Relaxed structures: F-43m GaN(110) on F-43m ScPdSb(110)

2 cells of GaN(110) on 1 of ScPdSb(110), with [001] along [1-10]; the film is strained by −0.5% and −0.5% in the plane and +0.4% along its normal. The learned potential PET-MAD placed the film on the substrate, for up to three pairs of terminations. DFT then relaxed up to 6 Å on each side of the interface, with the rest of the substrate held and the rest of the film rigid, and the same atoms of each slab alone.

The interface (24 Ga, 24 N, 10 Pd, 10 Sb and 10 Sc atoms), relaxed in r2SCAN+rVV10:
78
Lattice="4.4745 0 0 0 6.3279 0 0 0 53.76" pbc="T T F"
Sb 2.245 6.231 6.915
Pd 0.005 1.503 7.181
Sc 2.242 3.106 7.201
Sb 0.001 3.171 9.302
Pd 2.237 4.744 9.337
Sc 0.003 6.318 9.275
Sb 2.237 0 11.543
Pd 0 1.582 11.543
Sc 2.237 3.164 11.543
Sc 0 0 13.78
Sb 0 3.164 13.78
Pd 2.237 4.746 13.78
Sb 2.237 0 16.017
Pd 0 1.582 16.017
Sc 2.237 3.164 16.017
Sc 0 0 18.254
Sb 0 3.164 18.254
Pd 2.237 4.746 18.254
Sb 2.237 0 20.491
Pd 0 1.582 20.491
Sc 2.237 3.164 20.491
Sc 4.42 0.001 22.748
Sb 4.42 3.15 22.744
Pd 2.188 4.723 22.688
Sc 2.128 3.102 24.865
Sb 2.125 6.291 24.94
Pd 4.342 1.54 25.01
Pd 1.77 4.674 26.956
Sc 4.155 6.103 27.406
Sb 0.311 2.644 27.61
Ga 2.407 4.748 29.305
N 3.576 0.027 29.371
Ga 2.381 1.567 29.363
N 3.574 3.111 29.366
N 1.338 4.718 30.939
Ga 0.213 6.307 30.937
N 1.33 1.559 30.979
Ga 0.218 3.138 30.958
Ga 2.461 1.549 32.55
N 3.571 3.139 32.538
Ga 2.45 4.721 32.534
N 3.577 6.295 32.539
N 1.334 1.55 34.131
Ga 0.214 3.134 34.13
N 1.336 4.715 34.128
Ga 0.213 6.295 34.13
Ga 2.449 1.55 35.719
N 3.573 3.132 35.719
Ga 2.449 4.713 35.719
N 3.573 6.296 35.719
N 1.335 1.55 37.315
Ga 0.212 3.131 37.315
N 1.335 4.714 37.315
Ga 0.212 6.295 37.315
Ga 2.449 1.55 38.911
N 3.573 3.132 38.91
Ga 2.449 4.713 38.911
N 3.573 6.296 38.91
N 1.335 1.55 40.506
Ga 0.212 3.131 40.507
N 1.335 4.714 40.506
Ga 0.212 6.295 40.507
Ga 2.449 1.55 42.103
N 3.573 3.132 42.102
Ga 2.449 4.713 42.103
N 3.573 6.296 42.102
N 1.344 1.549 43.7
Ga 0.221 3.132 43.673
N 1.344 4.713 43.7
Ga 0.221 6.296 43.673
Ga 2.463 1.549 45.329
N 3.564 3.131 45.288
Ga 2.463 4.713 45.329
N 3.564 6.295 45.288
Ga 0.428 3.13 46.666
Ga 0.428 6.294 46.666
N 1.329 1.548 46.897
N 1.329 4.712 46.897

The strained slab of F-43m GaN(110) alone (24 Ga and 24 N atoms), relaxed in r2SCAN+rVV10:
48
Lattice="4.4745 0 0 0 6.3279 0 0 0 30.72" pbc="T T F"
N 3.417 3.069 6.574
N 3.417 6.233 6.574
Ga 2.511 1.487 6.801
Ga 2.511 4.651 6.801
Ga 0.071 3.07 8.146
Ga 0.071 6.234 8.146
N 1.172 1.488 8.185
N 1.172 4.652 8.185
Ga 2.303 1.488 9.797
N 3.426 3.07 9.779
Ga 2.303 4.652 9.797
N 3.426 6.234 9.779
N 1.181 1.488 11.375
Ga 0.058 3.07 11.368
N 1.181 4.652 11.375
Ga 0.058 6.234 11.368
Ga 2.298 1.488 12.963
N 3.422 3.07 12.963
Ga 2.298 4.652 12.963
N 3.422 6.234 12.963
N 1.184 1.488 14.559
Ga 0.061 3.07 14.559
N 1.184 4.652 14.559
Ga 0.061 6.234 14.559
Ga 2.298 1.488 16.155
N 3.422 3.07 16.154
Ga 2.298 4.652 16.155
N 3.422 6.234 16.154
N 1.184 1.488 17.75
Ga 0.061 3.07 17.751
N 1.184 4.652 17.75
Ga 0.061 6.234 17.751
Ga 2.298 1.488 19.346
N 3.422 3.07 19.346
Ga 2.298 4.652 19.346
N 3.422 6.234 19.346
N 1.193 1.488 20.944
Ga 0.07 3.07 20.917
N 1.193 4.652 20.944
Ga 0.07 6.234 20.917
N 3.413 3.069 22.532
N 3.413 6.233 22.532
Ga 2.312 1.488 22.573
Ga 2.312 4.652 22.573
Ga 0.277 3.068 23.91
Ga 0.277 6.232 23.91
N 1.178 1.486 24.141
N 1.178 4.65 24.141
